Relaxed point defects in Ag2BeSnTe4 (I-42m)

Each is one defect in a periodic cell, named by the atoms that it adds and removes. Nearby atoms may have rearranged, and its site needn't be the most stable one. Unless it was free, the lattice is the bulk crystal's, which may come from another functional.

One interstitial P atom (Ag16Be8PSn8Te32, net moment 0.9 μB), relaxed in r2SCAN+rVV10 with the lattice free:
65
Lattice="-12.1693 -0.1043 -0.0281 -0.1045 -12.1693 -0.0281 0.0297 0.0296 13.0242" pbc="T T T"
Be -12.191 -12.194 -0.054
Sn -3.13 -9.164 -0.024
Sn -9.16 -3.134 -0.024
Sn -2.891 -2.895 0.062
Te -10.87 -10.873 1.511
Te -4.804 -10.845 1.492
Te -7.728 -7.732 1.453
Te -1.466 -7.449 1.491
Te -10.841 -4.808 1.492
Te -7.445 -1.47 1.491
Te -1.218 -1.222 1.544
Te -5.461 -5.464 1.935
P -3.74 -3.744 2.259
Ag -9.153 -12.235 3.22
Ag -3.084 -12.128 3.234
Ag -12.232 -9.156 3.22
Ag -6.131 -9.172 3.243
Ag -9.169 -6.135 3.243
Ag -12.124 -3.088 3.234
Ag -2.992 -6.044 3.307
Ag -6.04 -2.995 3.307
Te -4.426 -7.797 4.946
Te -7.794 -4.43 4.946
Te -7.799 -10.556 4.951
Te -1.714 -10.467 4.957
Te -10.553 -7.803 4.951
Te -1.589 -4.401 5.001
Te -10.463 -1.718 4.957
Te -4.397 -1.593 5.001
Sn -12.24 -12.244 6.473
Be -9.181 -9.185 6.462
Be -3.081 -9.125 6.517
Sn -6.108 -6.112 6.464
Be -9.121 -3.085 6.517
Be -3.033 -3.036 6.494
Sn -6.153 -12.155 6.566
Sn -12.151 -6.156 6.566
Te -10.564 -10.568 7.998
Te -7.789 -7.792 7.985
Te -4.43 -4.434 7.99
Te -1.653 -1.657 8.036
Te -4.44 -10.494 8.065
Te -1.728 -7.719 8.052
Te -10.49 -4.444 8.065
Te -7.715 -1.732 8.052
Ag -6.145 -9.137 9.739
Ag -0.067 -9.102 9.733
Ag -9.133 -6.149 9.739
Ag -9.098 -0.07 9.733
Ag -3.086 -6.045 9.779
Ag -6.041 -3.089 9.779
Ag -0.016 -2.997 9.814
Ag -2.993 -0.019 9.814
Te -7.513 -10.866 11.388
Te -1.42 -10.764 11.449
Te -10.862 -7.517 11.388
Te -4.761 -7.483 11.439
Te -7.48 -4.764 11.439
Te -10.76 -1.423 11.449
Te -1.413 -4.672 11.486
Te -4.669 -1.417 11.486
Sn -9.281 -9.285 12.874
Be -6.331 -6.335 12.91
Be -0.027 -6.047 12.994
Be -6.044 -0.03 12.994
